Relaxed point defects in Bi2ZrO5 (Pnma)

Each is one defect in a periodic cell, named by the atoms that it adds and removes. Nearby atoms may have rearranged, and its site needn't be the most stable one. Unless it was free, the lattice is the bulk crystal's, which may come from another functional.

O in place of one Bi atom (Bi31O81Zr16, charge -3), loosely relaxed in r2SCAN:
128
Lattice="0 0 -12.5603 9.943 6.8454 -6.2801 9.943 -6.8454 -6.2801" pbc="T T T"
Bi 16.598 0.018 -22.072
O 14.837 1.678 -21.453
O 18.97 -0.238 -20.978
O 16.966 1.695 -19.869
O 14.128 -3.253 -19.824
O 14.087 -0.251 -19.84
O 14.081 3.602 -19.831
O 16.785 -1.716 -19.682
Zr 14.865 1.666 -19.219
Bi 18.173 -0.051 -18.904
Bi 11.641 3.67 -18.815
Bi 11.536 -3.582 -18.706
Bi 11.693 0.018 -18.748
Zr 14.901 -1.746 -18.43
O 10.033 -1.829 -18.307
O 9.915 5.049 -18.34
O 13.081 1.652 -18.011
O 12.876 -1.633 -17.794
O 15.727 0.159 -17.846
O 7.88 -1.729 -16.727
O 10.733 0.203 -16.717
O 10.79 3.238 -16.663
O 7.855 5.121 -16.732
O 10.788 -3.679 -16.622
O 8.08 1.71 -16.553
O 8.071 -5.125 -16.532
O 14.983 -1.809 -16.21
Zr 9.959 -1.724 -16.087
Zr 9.896 5.098 -16.1
Bi 6.69 -3.419 -15.813
Bi 6.641 -0.007 -15.794
Bi 6.679 3.4 -15.803
Bi 16.657 -0.041 -15.736
Bi 13.183 0.032 -15.639
Bi 13.185 3.485 -15.636
Bi 13.211 -3.381 -15.501
Zr 9.882 -5.177 -15.259
Zr 9.91 1.705 -15.333
O 4.876 1.702 -15.222
O 14.869 1.711 -15.188
O 11.807 5.188 -14.946
O 11.72 -1.584 -14.817
O 9.074 -0.215 -14.755
O 11.974 -5.203 -14.714
O 9.082 -3.224 -14.72
O 19.071 -0.19 -14.709
O 11.984 1.677 -14.699
O 9.083 3.606 -14.742
O 4.368 -0.301 -13.621
O 6.998 1.702 -13.601
O 16.972 1.692 -13.577
O 14.076 -0.2 -13.534
O 14.071 3.632 -13.534
O 14.047 -3.19 -13.426
O 6.866 -1.775 -13.395
O 16.8 -1.65 -13.352
O 9.89 -5.162 -13.086
O 9.871 1.667 -13.115
Zr 14.915 1.713 -12.956
Zr 4.981 1.661 -12.936
Bi 8.205 -3.464 -12.656
Bi 8.24 -0.042 -12.657
Bi 18.453 0.048 -12.621
Bi 8.184 3.419 -12.642
Bi 11.678 0.004 -12.507
Bi 11.652 3.411 -12.477
Bi 11.664 -3.413 -12.435
Zr 4.996 -1.753 -12.196
Zr 14.972 -1.686 -12.157
O 10.013 5.138 -12.061
O 9.983 -1.664 -12.05
O 2.81 1.269 -11.99
O 13.045 1.738 -11.724
O 5.826 -3.678 -11.611
O 5.786 0.173 -11.573
O 5.995 3.247 -11.631
O 2.987 -1.831 -11.466
O 12.844 -1.688 -11.512
O 15.678 0.247 -11.547
O 3.734 2.189 -11.277
O 7.847 -1.685 -10.464
O 10.721 -3.619 -10.431
O 10.774 0.209 -10.39
O 10.774 3.207 -10.425
O 7.93 5.174 -10.448
O 0.721 0.164 -10.307
O 8.08 1.668 -10.256
O 8.07 -5.198 -10.248
O 5.051 -1.776 -9.95
O 14.986 -1.716 -9.946
Zr 9.927 -1.689 -9.817
Bi 2.871 0.019 -9.833
Zr 9.976 5.133 -9.844
Bi 6.67 -3.474 -9.536
Bi 6.567 -0.072 -9.484
Bi 6.702 3.35 -9.513
Bi 13.196 3.349 -9.353
Bi 13.214 -3.464 -9.294
Bi 13.154 -0.066 -9.343
Zr 9.932 -5.126 -9.055
Zr 9.894 1.695 -9.036
O 4.946 1.869 -8.847
O 11.767 -1.726 -8.588
O 9.053 -3.193 -8.51
O 9.083 -0.226 -8.459
O 9.126 3.639 -8.465
O 11.785 5.024 -8.549
O 11.966 -5.079 -8.419
O 11.99 1.695 -8.422
O 7.02 1.654 -7.318
O 6.77 -1.664 -7.183
O 4.125 -0.166 -7.16
O 9.836 -4.992 -6.847
O 9.826 1.697 -6.85
Zr 4.95 1.701 -6.679
Bi 8.146 -3.363 -6.43
Bi 8.231 0.059 -6.382
Bi 8.218 3.478 -6.388
Bi 1.829 0.012 -6.258
Zr 4.969 -1.664 -5.913
O 3.081 1.737 -5.435
O 5.81 -3.616 -5.321
O 2.895 -1.749 -5.253
O 5.867 0.226 -5.303
O 5.825 3.219 -5.306
O 0.836 0.189 -4.098
O 5.024 -1.678 -3.7
Bi 3.18 -0.071 -2.888

O in place of one Bi atom (Bi31O81Zr16, charge -5), loosely relaxed in r2SCAN:
128
Lattice="0 0 -12.5603 9.943 6.8454 -6.2801 9.943 -6.8454 -6.2801" pbc="T T T"
Bi 16.662 0.085 -22.235
O 14.848 1.628 -21.454
O 19.003 -0.216 -20.975
O 14.023 -0.284 -19.866
O 17.001 1.709 -19.902
O 14.084 3.619 -19.867
O 14.119 -3.242 -19.824
O 16.801 -1.771 -19.661
Zr 14.889 1.632 -19.255
Bi 18.096 -0.063 -18.891
Bi 11.692 -3.554 -18.75
Bi 11.663 -0.025 -18.766
Bi 11.746 3.53 -18.801
Zr 14.947 -1.7 -18.436
O 10.032 -1.713 -18.324
O 9.989 4.764 -18.165
O 15.734 0.158 -17.99
O 13.113 1.615 -18.011
O 12.882 -1.674 -17.804
O 10.754 -3.636 -16.658
O 7.891 -1.704 -16.702
O 10.753 0.228 -16.717
O 7.895 5.111 -16.733
O 8.137 -5.037 -16.577
O 8.086 1.774 -16.519
O 10.902 3.177 -16.482
O 14.991 -1.748 -16.197
Zr 9.963 -1.699 -16.109
Zr 9.967 5.042 -15.969
Bi 6.737 -3.342 -15.776
Bi 6.735 3.47 -15.793
Bi 6.441 0.063 -15.747
Bi 13.29 0.19 -15.7
Bi 13.214 -3.226 -15.621
Bi 13.174 3.679 -15.6
Bi 16.827 -0.269 -15.296
Zr 9.928 1.679 -15.305
Zr 9.879 -5.138 -15.25
O 14.844 1.777 -15.205
O 4.861 1.668 -15.137
O 11.794 -1.643 -14.874
O 11.763 5.245 -14.862
O 11.966 -5.164 -14.779
O 19.053 -0.204 -14.753
O 9.097 -3.21 -14.694
O 9.171 -0.236 -14.715
O 9.058 3.612 -14.684
O 11.997 1.586 -14.602
O 16.899 1.913 -13.697
O 16.669 -1.759 -13.559
O 14.111 -0.157 -13.588
O 7.017 1.732 -13.568
O 14.06 -3.195 -13.546
O 14.093 3.696 -13.466
O 6.877 -1.777 -13.38
O 4.401 -0.246 -13.397
O 9.908 -5.135 -13.074
O 1.597 -0.1 -13.086
O 9.885 1.702 -13.089
Zr 14.917 1.777 -12.966
Zr 5.009 1.711 -12.884
Bi 8.231 -3.495 -12.621
Bi 8.243 -0.113 -12.625
Bi 11.683 0.064 -12.57
Bi 8.209 3.349 -12.587
Bi 11.663 -3.37 -12.531
Bi 19.487 0.037 -12.482
Bi 11.654 3.436 -12.491
Zr 14.953 -1.663 -12.215
Zr 5.048 -1.762 -12.101
O 9.986 -1.663 -12.102
O 9.979 5.161 -12.042
O 13.022 1.749 -11.751
O 5.823 -3.71 -11.64
O 12.881 -1.696 -11.591
O 15.698 0.273 -11.644
O 5.884 3.218 -11.592
O 5.84 0.185 -11.483
O 3.293 1.881 -11.531
O 3.07 -1.985 -11.393
O 10.672 -3.604 -10.516
O 7.875 -1.613 -10.541
O 10.661 3.148 -10.513
O 0.712 0.196 -10.387
O 10.724 0.218 -10.428
O 7.873 5.123 -10.38
O 8.096 -5.209 -10.26
O 8.067 1.66 -10.25
O 15.019 -1.611 -9.98
O 5.063 -1.771 -9.894
Zr 9.925 -1.675 -9.851
Bi 2.984 0.311 -9.946
Zr 9.948 5.078 -9.883
Bi 6.663 -3.647 -9.519
Bi 6.66 3.244 -9.491
Bi 13.3 -3.501 -9.386
Bi 6.608 -0.149 -9.427
Bi 13.184 -0.096 -9.363
Bi 13.242 3.331 -9.38
Zr 9.881 -5.02 -9.136
Zr 9.901 1.685 -9.044
O 4.846 1.695 -8.925
O 11.786 -1.749 -8.664
O 8.966 -3.13 -8.59
O 11.638 4.698 -8.571
O 11.985 1.692 -8.454
O 9.033 3.609 -8.494
O 11.922 -4.819 -8.435
O 9.108 -0.218 -8.425
O 6.967 1.676 -7.319
O 6.759 -1.61 -7.095
O 4.083 -0.157 -7.063
O 9.852 -4.768 -6.963
O 9.811 1.738 -6.829
Zr 4.906 1.713 -6.698
Bi 8.143 -3.383 -6.398
Bi 8.194 3.478 -6.407
Bi 8.212 0.047 -6.326
Bi 1.847 0.023 -6.169
Zr 4.962 -1.648 -5.84
O 3.073 1.826 -5.455
O 5.811 -3.616 -5.27
O 5.836 0.288 -5.26
O 5.767 3.263 -5.305
O 2.87 -1.771 -5.191
O 0.881 0.168 -4.025
O 5.06 -1.681 -3.661
Bi 2.742 -0.126 -2.284

Zr in place of one O atom (Bi32O79Zr17, charge +2), loosely relaxed in r2SCAN:
128
Lattice="0 0 -12.5603 9.943 6.8454 -6.2801 9.943 -6.8454 -6.2801" pbc="T T T"
Bi 16.678 0.192 -22.079
O 19.625 0.126 -21.573
O 14.97 1.548 -21.473
O 17.167 1.668 -19.951
O 14.118 3.512 -19.9
O 13.963 -3.33 -19.81
O 14.123 -0.292 -19.782
O 16.745 -1.764 -19.666
Zr 14.972 1.637 -19.297
Bi 11.793 -3.309 -19.056
Bi 11.761 3.247 -18.8
Bi 11.644 -0.027 -18.748
Zr 14.966 -1.745 -18.461
Bi 18.076 0.206 -18.525
O 9.944 -1.598 -18.328
O 13.108 1.672 -18.047
O 15.884 0.175 -17.896
O 12.837 -1.695 -17.835
O 10.253 6.01 -17.668
O 12.834 -4.703 -17.617
Zr 10.942 -5.699 -17.016
O 7.814 -1.65 -16.79
O 10.701 3.238 -16.769
O 10.777 0.271 -16.696
O 7.967 5.054 -16.738
O 8.075 1.832 -16.619
O 7.992 -4.89 -16.456
O 10.461 -3.594 -16.545
O 14.989 -1.717 -16.274
Zr 9.889 -1.609 -16.064
Bi 6.685 0.208 -15.879
Zr 9.981 5.03 -15.891
Bi 6.597 -3.201 -15.754
Bi 6.709 3.591 -15.77
Bi 13.085 -3.366 -15.659
Bi 16.52 -0.324 -15.584
Bi 13.089 0.018 -15.571
Bi 13.22 3.448 -15.597
Zr 9.911 1.735 -15.344
O 4.894 1.67 -15.198
O 14.876 1.717 -15.127
Zr 9.576 -4.714 -14.851
O 11.75 -4.99 -14.819
O 11.644 -1.528 -14.813
O 8.995 -0.07 -14.79
O 11.821 5.031 -14.779
O 11.963 1.725 -14.678
O 9.065 3.618 -14.663
O 8.901 -2.822 -14.557
O 19.21 -0.25 -14.64
O 4.148 -0.285 -13.582
O 6.948 1.648 -13.596
O 16.679 -1.692 -13.536
O 14.067 -0.191 -13.526
O 17.039 1.669 -13.521
O 14.087 3.646 -13.537
O 14.001 -3.172 -13.401
O 6.79 -1.633 -13.332
O 9.868 1.721 -13.087
Zr 4.992 1.634 -12.977
Bi 1.937 -0.414 -12.888
Zr 14.908 1.729 -12.899
O 9.867 -4.965 -12.842
Bi 18.169 -0.123 -12.66
Bi 8.239 0.16 -12.631
Bi 8.201 3.57 -12.587
Bi 11.652 -3.377 -12.463
Bi 11.621 3.41 -12.544
Bi 8.163 -3.16 -12.437
Bi 11.675 0.023 -12.41
Zr 5.023 -1.854 -12.236
Zr 14.917 -1.699 -12.178
O 9.978 4.966 -12.086
O 9.993 -1.721 -11.962
O 5.91 -3.786 -11.69
O 13.103 1.687 -11.703
O 15.79 0.23 -11.579
O 5.745 3.138 -11.621
O 3.022 -1.906 -11.548
O 5.642 0.137 -11.537
O 12.864 -1.629 -11.447
O 7.912 5.182 -10.462
O 8.175 -5.322 -10.393
O 10.83 -3.667 -10.398
O 7.92 -1.845 -10.37
O 10.798 3.082 -10.444
O 10.806 0.143 -10.324
O 8.069 1.574 -10.268
O 5.198 -2.086 -10.008
O 14.971 -1.658 -9.91
Zr 10 5.02 -9.858
Zr 9.986 -1.772 -9.744
Bi 6.671 -3.73 -9.487
Bi 13.226 -3.694 -9.454
Bi 6.57 -0.296 -9.467
Bi 3.509 -0.018 -9.527
Bi 6.656 3.143 -9.539
Bi 13.157 3.142 -9.494
Bi 13.253 -0.267 -9.302
Zr 9.981 -5.246 -9.186
Zr 9.903 1.64 -9.048
O 4.766 1.914 -8.913
O 11.936 4.926 -8.903
O 11.845 -1.838 -8.525
O 9.128 3.585 -8.506
O 9.238 -3.421 -8.368
O 9.159 -0.313 -8.413
O 11.927 -5.105 -8.324
O 11.965 1.763 -8.316
O 6.958 1.838 -7.386
O 6.748 -1.687 -7.234
O 3.977 -0.077 -7.246
O 9.813 1.679 -6.812
Zr 4.899 1.79 -6.663
Bi 8.232 -0.169 -6.41
Bi 1.771 0.006 -6.415
Bi 8.203 3.263 -6.39
O 9.905 -5.21 -6.266
Bi 8.325 -3.565 -6.281
Zr 4.995 -1.686 -5.975
O 5.76 0.274 -5.383
O 3.053 1.701 -5.446
O 5.775 -3.571 -5.292
O 2.891 -1.628 -5.342
O 5.849 3.275 -5.298
O 0.82 0.115 -4.197
O 4.967 -1.612 -3.754
Bi 3.279 -0.25 -3.302

Zr in place of one O atom (Bi32O79Zr17, charge +4), loosely relaxed in r2SCAN:
128
Lattice="0 0 -12.5603 9.943 6.8454 -6.2801 9.943 -6.8454 -6.2801" pbc="T T T"
Bi 16.599 -0.003 -22.023
O 14.917 1.63 -21.531
O 19.077 -0.204 -20.825
O 17.037 1.679 -19.856
O 14.021 -3.182 -19.84
O 14.133 -0.166 -19.802
O 14.213 3.548 -19.845
O 16.79 -1.715 -19.617
Bi 11.652 -2.771 -19.218
Zr 14.985 1.69 -19.156
Bi 18.054 -0.021 -18.739
Bi 11.8 0.449 -18.642
Bi 11.306 3.455 -18.623
Zr 14.934 -1.703 -18.453
O 9.976 -1.571 -18.395
O 12.852 -1.631 -17.851
O 15.902 0.138 -17.837
Zr 11.115 -5.259 -17.56
O 13.483 1.46 -17.622
O 7.865 -1.713 -16.769
O 8.003 5.074 -16.771
O 10.322 -3.63 -16.733
O 10.778 0.27 -16.616
O 8.083 1.672 -16.565
O 10.648 3.305 -16.563
O 8.033 -5.205 -16.439
O 14.909 -1.752 -16.221
Zr 9.93 -1.645 -16.06
Bi 6.645 -3.389 -15.77
Bi 6.67 -0.008 -15.845
Bi 6.789 3.396 -15.849
Zr 9.897 5.132 -15.753
Bi 16.653 -0.046 -15.681
Bi 13.267 -3.323 -15.6
Bi 13.207 0.03 -15.604
Bi 13.221 3.339 -15.606
O 11.641 -5.299 -15.278
Zr 9.896 1.683 -15.257
O 4.867 1.747 -15.245
O 14.858 1.691 -15.122
Zr 9.605 -5.014 -14.989
O 11.71 -1.799 -14.898
O 19.143 -0.267 -14.698
O 9.037 -0.203 -14.74
O 11.777 5.16 -14.74
O 8.977 -3.098 -14.607
O 11.984 1.73 -14.646
O 8.991 3.566 -14.642
O 14.07 -3.251 -13.555
O 4.142 -0.265 -13.572
O 6.969 1.671 -13.605
O 16.751 -1.702 -13.466
O 14.106 -0.237 -13.482
O 17.024 1.602 -13.541
O 14.065 3.551 -13.5
O 6.801 -1.709 -13.38
Bi 2.006 -0.509 -13.179
O 9.866 1.671 -13.066
Zr 4.899 1.688 -12.969
O 9.89 -5.03 -12.938
Zr 14.913 1.656 -12.885
Bi 8.163 0.033 -12.665
Bi 18.151 -0.062 -12.615
Bi 8.162 3.398 -12.614
Bi 8.15 -3.334 -12.524
Bi 11.594 -3.51 -12.386
Bi 11.66 -0.114 -12.448
Bi 11.692 3.249 -12.425
Zr 5.018 -1.762 -12.161
Zr 14.923 -1.736 -12.194
O 10.001 5.037 -12.086
O 10.022 -1.783 -12.012
O 3.091 1.652 -11.752
O 2.96 -1.842 -11.645
O 15.831 0.134 -11.559
O 5.775 0.181 -11.589
O 13.092 1.604 -11.647
O 5.752 3.19 -11.626
O 5.885 -3.651 -11.535
O 12.861 -1.757 -11.506
O 0.505 -0.212 -10.77
O 7.876 5.128 -10.454
O 10.78 -3.657 -10.354
O 7.882 -1.777 -10.428
O 10.791 0.149 -10.388
O 10.784 3.183 -10.38
O 8.064 1.651 -10.32
O 8.075 -5.201 -10.172
O 14.962 -1.794 -9.962
O 5.027 -1.77 -9.919
Zr 9.945 5.086 -9.866
Zr 9.933 -1.741 -9.812
Bi 6.706 3.351 -9.562
Bi 6.742 -0.029 -9.516
Bi 6.698 -3.482 -9.436
Bi 13.37 -3.342 -9.413
Bi 3.398 -0.131 -9.353
Bi 13.214 0.113 -9.326
Bi 13.273 3.482 -9.282
Zr 9.924 1.687 -9.075
Zr 9.961 -5.181 -9.027
O 4.789 1.673 -8.918
O 11.847 5.107 -8.676
O 9.016 3.582 -8.561
O 12.003 -5.32 -8.479
O 11.77 -1.67 -8.504
O 9.038 -0.235 -8.51
O 9.198 -3.262 -8.378
O 11.995 1.704 -8.388
O 6.969 1.723 -7.396
O 4.142 -0.252 -7.304
O 6.839 -1.783 -7.14
O 9.757 1.69 -6.892
O 9.939 -5.188 -6.681
Zr 4.951 1.671 -6.701
Bi 8.111 3.388 -6.473
Bi 1.563 -0.244 -6.377
Bi 8.286 -0.048 -6.414
Bi 8.2 -3.413 -6.311
Zr 4.997 -1.776 -5.942
O 3.163 1.657 -5.382
O 5.858 3.199 -5.371
O 5.876 -3.679 -5.333
O 2.885 -1.704 -5.327
O 5.726 0.183 -5.319
O 0.841 0.139 -4.197
O 5.018 -1.798 -3.74
Bi 3.271 0.23 -3.565

Zr in place of one O atom (Bi32O79Zr17, charge +6), loosely relaxed in r2SCAN:
128
Lattice="0 0 -12.5603 9.943 6.8454 -6.2801 9.943 -6.8454 -6.2801" pbc="T T T"
Bi 16.643 -0.053 -22.041
O 14.901 1.701 -21.478
O 19.044 -0.22 -20.822
O 17.028 1.706 -19.859
O 14.016 -3.198 -19.843
O 14.098 -0.147 -19.768
O 14.093 3.608 -19.829
O 16.752 -1.694 -19.606
Bi 11.692 -2.959 -19.252
Zr 14.95 1.727 -19.243
Bi 18.025 -0.001 -18.731
Bi 11.639 0.181 -18.702
Bi 11.727 3.394 -18.63
Zr 14.913 -1.708 -18.449
O 10.021 -1.617 -18.412
O 12.821 -1.713 -17.87
O 13.043 1.846 -17.936
O 15.748 0.195 -17.8
Zr 11.046 -5.373 -17.463
O 10.409 6.417 -17.264
O 7.889 -1.705 -16.771
O 10.343 -3.654 -16.68
O 10.682 3.323 -16.68
O 7.966 5.103 -16.738
O 10.762 0.24 -16.649
O 8.084 1.671 -16.586
O 8.091 -5.253 -16.451
O 14.864 -1.794 -16.196
Zr 9.924 -1.677 -16.056
Bi 6.637 -3.402 -15.81
Bi 6.699 -0.01 -15.819
Bi 6.772 3.379 -15.836
Zr 9.922 5.125 -15.759
Bi 16.577 -0.005 -15.693
Bi 13.305 -3.305 -15.612
Bi 13.141 0.014 -15.574
Bi 13.205 3.394 -15.527
O 11.498 -5.485 -15.296
Zr 9.903 1.697 -15.303
O 4.887 1.763 -15.279
O 14.87 1.725 -15.147
Zr 9.545 -4.993 -14.913
O 11.788 -1.704 -14.911
O 19.213 -0.279 -14.659
O 9.056 -0.183 -14.747
O 11.97 1.719 -14.656
O 9.015 3.558 -14.676
O 11.784 5.145 -14.731
O 9.025 -3.05 -14.552
O 14.088 -3.242 -13.554
O 4.19 -0.232 -13.591
O 17.023 1.603 -13.554
O 6.969 1.677 -13.604
O 14.086 -0.24 -13.54
O 14.065 3.557 -13.483
O 16.771 -1.761 -13.449
O 6.8 -1.697 -13.378
Bi 2.073 -0.337 -13.292
O 9.858 1.692 -13.068
Zr 4.936 1.708 -12.967
O 9.851 -5.068 -12.877
Zr 14.914 1.655 -12.89
Bi 8.212 0.052 -12.674
Bi 18.142 -0.081 -12.628
Bi 8.168 3.418 -12.623
Bi 8.121 -3.299 -12.495
Bi 11.577 -3.496 -12.39
Bi 11.673 -0.106 -12.414
Bi 11.663 3.248 -12.398
Zr 14.947 -1.752 -12.217
Zr 5.033 -1.722 -12.15
O 9.983 5.048 -12.088
O 10.031 -1.771 -11.985
O 2.989 1.612 -11.793
O 5.84 -3.646 -11.563
O 2.986 -1.772 -11.614
O 15.814 0.128 -11.583
O 5.761 0.209 -11.56
O 13.102 1.602 -11.644
O 5.745 3.194 -11.613
O 12.867 -1.778 -11.511
O 10.801 -3.664 -10.353
O 7.89 -1.753 -10.425
O 10.784 3.186 -10.361
O 7.871 5.135 -10.423
O 10.837 0.154 -10.342
O 8.103 1.68 -10.301
O 8.058 -5.239 -10.169
O 14.971 -1.816 -9.973
O 5.049 -1.766 -9.896
Zr 9.947 -1.738 -9.789
Zr 9.949 5.101 -9.837
Bi 13.372 -3.299 -9.451
Bi 6.778 -0.005 -9.523
Bi 6.752 3.376 -9.526
Bi 6.66 -3.459 -9.441
Bi 3.44 -0.122 -9.353
Bi 13.219 0.151 -9.307
Bi 13.249 3.522 -9.33
Zr 9.936 -5.202 -9.07
Zr 9.95 1.69 -9.022
O 4.807 1.686 -8.891
O 11.827 5.109 -8.653
O 12.008 -5.354 -8.478
O 11.79 -1.696 -8.472
O 9.057 -0.236 -8.489
O 9.074 3.574 -8.473
O 9.211 -3.28 -8.388
O 12.011 1.722 -8.332
O 4.159 -0.246 -7.292
O 7.033 1.739 -7.347
O 6.833 -1.793 -7.143
O 9.863 1.616 -6.804
Zr 4.966 1.683 -6.692
O 9.946 -5.181 -6.641
Bi 1.539 -0.244 -6.384
Bi 8.253 -0.085 -6.395
Bi 8.161 3.329 -6.4
Bi 8.221 -3.45 -6.342
Zr 4.997 -1.773 -5.945
O 3.187 1.699 -5.391
O 5.91 3.195 -5.374
O 5.871 -3.692 -5.334
O 2.887 -1.693 -5.316
O 5.713 0.184 -5.295
O 0.829 0.144 -4.209
O 5.03 -1.807 -3.725
Bi 3.337 0.285 -3.65

Zr in place of one O atom (Bi32O79Zr17, charge -2), loosely relaxed in r2SCAN:
128
Lattice="0 0 -12.5603 9.943 6.8454 -6.2801 9.943 -6.8454 -6.2801" pbc="T T T"
Bi 16.596 0.009 -22.024
O 14.816 1.711 -21.505
O 18.843 -0.174 -20.979
O 14.144 -0.244 -19.924
O 16.941 1.719 -19.918
O 14.15 3.676 -19.937
O 14.053 -3.27 -19.812
O 16.785 -1.721 -19.693
Zr 14.836 1.719 -19.307
Bi 18.045 0.025 -18.852
Bi 11.548 3.495 -18.866
Bi 11.558 -0.065 -18.836
Bi 11.917 -3.492 -18.656
Zr 14.984 -1.677 -18.528
O 12.97 1.724 -18.287
O 9.927 -1.569 -18.189
O 9.926 4.995 -18.196
O 15.738 0.252 -17.915
O 12.936 -1.521 -17.821
O 7.829 -1.745 -16.715
O 7.836 5.174 -16.71
O 10.741 -3.69 -16.563
O 10.967 0.177 -16.574
O 8.162 1.705 -16.604
O 10.97 3.251 -16.586
O 8.005 -5.14 -16.528
O 15.179 -1.717 -16.38
Zr 9.867 -1.749 -16.007
Zr 9.87 5.176 -16.007
Bi 6.693 0.004 -15.853
Bi 13.256 0.234 -15.883
Bi 13.238 3.148 -15.947
Bi 6.693 3.409 -15.856
Bi 6.653 -3.442 -15.75
Bi 16.722 0.006 -15.693
Bi 13.216 -2.523 -15.381
Zr 9.934 1.71 -15.335
Zr 9.741 -5.132 -15.182
O 4.973 1.723 -15.243
O 15.045 1.696 -15.073
O 9.041 -0.184 -14.794
O 9.047 3.609 -14.798
O 8.89 -3.243 -14.714
O 19.013 -0.222 -14.725
O 12.044 1.726 -14.597
O 11.738 -5.149 -14.493
O 11.29 -1.891 -14.43
O 11.295 5.296 -14.426
O 7.115 1.713 -13.674
O 14.212 -3.163 -13.529
O 4.115 -0.142 -13.54
O 17.071 1.707 -13.523
O 6.838 -1.673 -13.422
O 16.789 -1.637 -13.416
O 14.084 -0.179 -13.438
O 14.081 3.584 -13.417
O 9.869 1.711 -13.186
Zr 5.151 1.719 -13.12
O 9.73 -5.116 -12.97
Zr 14.971 1.705 -12.902
Bi 8.317 0.004 -12.669
Bi 8.33 3.458 -12.674
Bi 8.105 -3.418 -12.584
Bi 11.796 -0.034 -12.577
Bi 18.313 -0.006 -12.6
Bi 11.824 3.408 -12.595
Bi 11.554 -3.443 -12.497
Bi 1.986 0.068 -12.382
Zr 5.042 -1.729 -12.261
Zr 14.983 -1.673 -12.144
O 9.986 -1.809 -12.002
O 9.969 5.229 -12.01
O 5.88 0.261 -11.713
O 13.072 1.695 -11.712
O 5.882 3.184 -11.712
O 5.791 -3.659 -11.642
O 2.997 -1.915 -11.555
O 12.862 -1.74 -11.567
O 15.779 0.212 -11.539
O 10.746 0.199 -10.462
O 10.746 3.223 -10.454
O 7.909 5.075 -10.455
O 7.91 -1.662 -10.449
O 8.128 1.716 -10.394
O 10.816 -3.638 -10.297
O 0.791 0.266 -10.282
O 8.106 -5.13 -10.22
O 5.247 -1.684 -10.116
O 14.954 -1.776 -9.958
Zr 2.789 1.697 -9.981
Zr 9.977 -1.688 -9.824
Zr 9.978 5.108 -9.83
Bi 6.648 0.057 -9.63
Bi 6.659 3.393 -9.631
Bi 6.779 -3.397 -9.419
Bi 13.131 -3.395 -9.375
Bi 13.187 0.02 -9.405
Bi 13.188 3.421 -9.414
Bi 3.286 -0.942 -9.107
O 4.676 1.693 -9.148
Zr 9.929 1.713 -9.112
Zr 9.964 -5.137 -8.962
O 11.831 -1.641 -8.656
O 11.838 5.072 -8.665
O 9.123 -0.195 -8.475
O 11.977 1.713 -8.488
O 9.116 3.617 -8.475
O 9.064 -3.208 -8.446
O 12.042 -5.134 -8.334
O 6.938 1.707 -7.439
O 4.266 -0.282 -7.251
O 6.845 -1.79 -7.145
O 9.906 -5.137 -6.8
O 9.86 1.714 -6.814
Zr 4.894 1.701 -6.695
Bi 8.154 -0.011 -6.445
Bi 8.149 3.418 -6.442
Bi 8.364 -3.435 -6.322
Bi 1.612 -0.027 -6.242
Zr 5.041 -1.76 -5.863
O 5.871 0.215 -5.352
O 3.241 1.699 -5.431
O 5.873 3.202 -5.354
O 5.854 -3.643 -5.267
O 2.914 -1.688 -5.291
O 0.873 0.21 -4.021
O 5.005 -1.66 -3.685
Bi 3.18 -0.006 -3.115
